Relaxed structures from a DFT study of a free-standing (100) film of 6 cation layers cut from non-polar orthorhombic (Pbcn) HfO2; indexed on a 4.9 × 5.7 × 5.2 Å cell, with 1 × (O replaced by NH) on each face per 30 Å² cell

They can include metastable forms, forms that only their symmetry keeps from distorting, and reference structures, such as a clean host or a free molecule. Many lattices were held, and may come from another functional. Learned potentials proposed many of the starting structures, and made any amorphous part.

A film (2 H, 12 Hf, 2 N and 22 O atoms), relaxed in r2SCAN+rVV10:
38
Lattice="5.2045 0 0 0 5.7082 0 0 0 31" pbc="T T F"
H 3.014 2.044 7.001
O 3.023 2.167 7.95
O 5.046 5.625 8.418
Hf 3.896 1.202 9.425
Hf 0.834 4.551 9.758
O 2.152 0.466 10.312
N 5.028 2.7 10.349
O 2.335 3.367 10.632
O 4.809 5.497 10.97
Hf 1.232 1.78 11.695
Hf 3.852 3.835 11.886
O 3.022 2.148 12.803
O 0.431 3.431 12.903
O 2.968 5.095 13.195
O 0.451 0.689 13.266
Hf 3.878 1.012 14.275
Hf 1.265 4.691 14.29
O 2.216 0.552 15.449
O 4.766 5.105 15.374
O 4.766 2.251 15.626
O 2.216 3.406 15.552
Hf 1.265 1.837 16.711
Hf 3.878 3.867 16.725
O 0.451 3.543 17.734
O 2.968 2.241 17.805
O 0.431 0.577 18.097
O 3.022 5.002 18.197
Hf 3.852 0.981 19.114
Hf 1.232 4.635 19.306
O 4.809 2.643 20.03
O 2.335 0.513 20.368
O 2.152 3.32 20.689
N 5.029 5.554 20.651
Hf 0.834 1.697 21.242
Hf 3.896 4.057 21.575
O 5.046 2.772 22.582
O 3.024 5.023 23.05
H 3.017 4.904 23.999

A film (2 H, 12 Hf, 2 N and 22 O atoms), relaxed in r2SCAN+rVV10:
38
Lattice="5.2045 0 0 0 5.7082 0 0 0 30.9" pbc="T T F"
H 0.449 3.683 6.982
O 0.466 3.56 7.93
O 2.495 0.098 8.394
Hf 1.341 4.526 9.405
Hf 3.48 1.176 9.736
N 2.472 3.028 10.329
O 4.797 5.259 10.295
O 4.984 2.355 10.614
O 2.242 0.234 10.942
Hf 3.885 3.938 11.673
Hf 1.296 1.889 11.87
O 0.467 3.576 12.791
O 3.086 2.287 12.878
O 0.428 0.641 13.198
O 3.096 5.043 13.231
Hf 3.907 1.018 14.262
Hf 1.334 4.7 14.27
O 2.23 0.59 15.389
O 4.848 5.138 15.403
O 4.834 2.279 15.578
O 2.245 3.439 15.573
Hf 1.305 1.849 16.709
Hf 3.94 3.871 16.703
O 3.036 2.21 17.757
O 0.492 3.517 17.756
O 0.465 0.561 18.067
O 3.085 4.96 18.217
Hf 3.916 0.986 19.103
Hf 1.268 4.665 19.296
O 4.779 2.648 20.058
O 2.31 0.578 20.251
N 5.029 5.544 20.66
O 2.085 3.369 20.783
Hf 3.972 3.901 21.362
Hf 0.935 1.579 21.453
O 4.955 2.831 22.611
O 1.927 0.834 22.987
H 1.838 1.042 23.918

A film (2 H, 12 Hf, 2 N and 22 O atoms), relaxed in r2SCAN+rVV10:
38
Lattice="5.2045 0 0 0 5.7082 0 0 0 30.6" pbc="T T F"
H 1.795 3.897 7.004
O 1.89 3.687 7.934
O 4.926 5.683 8.32
Hf 0.909 4.43 9.475
Hf 3.945 1.045 9.569
O 2.059 0.51 10.144
N 5.004 2.688 10.268
O 2.286 3.426 10.673
O 4.756 5.501 10.873
Hf 1.241 1.806 11.632
Hf 3.891 3.836 11.823
O 3.059 2.104 12.708
O 0.436 3.409 12.865
O 0.468 0.663 13.176
O 3.001 5.069 13.154
Hf 3.908 1.004 14.214
Hf 1.285 4.695 14.221
O 4.791 5.102 15.319
O 2.22 0.58 15.356
O 2.211 3.428 15.525
O 4.794 2.253 15.555
Hf 1.296 1.837 16.657
Hf 3.894 3.861 16.664
O 0.41 3.48 17.749
O 2.998 2.242 17.769
O 0.386 0.595 17.995
O 2.999 5.087 18.021
Hf 3.873 0.984 19.114
Hf 1.272 4.734 19.116
O 2.19 0.595 20.235
O 4.855 2.292 20.334
O 4.82 5.162 20.29
O 2.237 3.476 20.432
Hf 4.072 3.665 21.525
Hf 1.464 2.051 21.568
N 3.031 2.195 22.73
O 0.373 3.348 22.662
H 3.545 2.114 23.596
